Relaxed point defects in Ba2AgBi (Fm-3m)

Each is one defect in a periodic cell, named by the atoms that it adds and removes. Nearby atoms may have rearranged, and its site needn't be the most stable one. Unless it was free, the lattice is the bulk crystal's, which may come from another functional.

One Ag vacancy (Ag15Ba32Bi16, net moment 0.9 μB), relaxed in r2SCAN+rVV10:
63
Lattice="-8.3464 8.3464 -8.3464 8.3464 8.3464 -8.3464 8.3464 -8.3464 -8.3464" pbc="T T T"
Ba 6.265 6.265 -18.781
Ag 4.182 4.182 -16.693
Bi 8.346 4.173 -16.693
Bi 4.173 8.346 -16.693
Ba 2.117 2.117 -14.575
Ba 6.258 2.081 -14.612
Ba 10.435 2.081 -14.612
Ba 2.081 6.258 -14.612
Ba 6.265 6.265 -14.604
Ba 2.081 10.435 -14.612
Bi 0 0 -12.564
Ag 4.182 0 -12.511
Bi 8.346 0 -12.52
Ag 12.511 0 -12.511
Ag 0 4.182 -12.511
Bi 4.173 4.173 -12.52
Ag 8.346 4.165 -12.528
Bi 0 8.346 -12.52
Ag 4.165 8.346 -12.528
Ag 0 12.511 -12.511
Ba 6.229 6.229 -10.464
Ba 2.081 -2.081 -10.435
Ba 6.265 -2.089 -10.428
Ba 10.428 -2.089 -10.428
Ba -2.081 2.081 -10.435
Ba 2.081 2.081 -10.435
Ba 6.265 2.089 -10.428
Ba 10.428 2.089 -10.428
Ba -2.089 6.265 -10.428
Ba 2.089 6.265 -10.428
Ba -2.089 10.428 -10.428
Ba 2.089 10.428 -10.428
Ag 4.165 -4.165 -8.346
Bi 8.346 -4.218 -8.346
Ag 0 0 -8.346
Bi 4.173 0 -8.346
Ag 8.346 0 -8.346
Ag -4.165 4.165 -8.346
Bi 0 4.173 -8.346
Ag 4.165 4.165 -8.346
Bi 8.346 4.218 -8.346
Bi -4.218 8.346 -8.346
Ag 0 8.346 -8.346
Bi 4.218 8.346 -8.346
Ba 2.081 -2.081 -6.258
Ba 6.265 -2.089 -6.265
Ba -2.081 2.081 -6.258
Ba 2.081 2.081 -6.258
Ba 6.265 2.089 -6.265
Ba -2.089 6.265 -6.265
Ba 2.089 6.265 -6.265
Ba 6.229 -6.229 -6.229
Ba -6.229 6.229 -6.229
Ba 6.229 6.229 -6.229
Bi 4.173 -4.173 -4.173
Ag 4.182 0 -4.182
Bi -4.173 4.173 -4.173
Ag 0 4.182 -4.182
Bi 4.173 4.173 -4.173
Bi 0 0 -4.129
Ba 2.117 -2.117 -2.117
Ba -2.117 2.117 -2.117
Ba 2.117 2.117 -2.117
